Relaxed crystal structures

Tl6WO12 (R-3), relaxed in HSE06:
{"group": "R-3", "cell": {"a": 9.718, "c": 9.381}, "sites": [["Tl", "18f", 0.0407, 0.2548, 0.6516], ["W", "3a", 0, 0, 0], ["O", "18f", 0.0188, 0.2221, 0.3962], ["O", "18f", 0.0215, 0.1736, 0.886]]}

Ho6WO12 (R-3), relaxed in HSE06:
{"group": "R-3", "cell": {"a": 9.698, "c": 9.256}, "sites": [["Ho", "18f", 0.0411, 0.2542, 0.643], ["W", "3a", 0, 0, 0], ["O", "18f", 0.032, 0.2229, 0.4002], ["O", "18f", 0.0358, 0.1822, 0.8875]]}

Y6UO12 (R-3), relaxed in HSE06:
{"group": "R-3", "cell": {"a": 9.921, "c": 9.358}, "sites": [["Y", "18f", 0.0372, 0.2507, 0.6415], ["U", "3a", 0, 0, 0], ["O", "18f", 0.0297, 0.2207, 0.398], ["O", "18f", 0.0341, 0.1936, 0.8869]]}
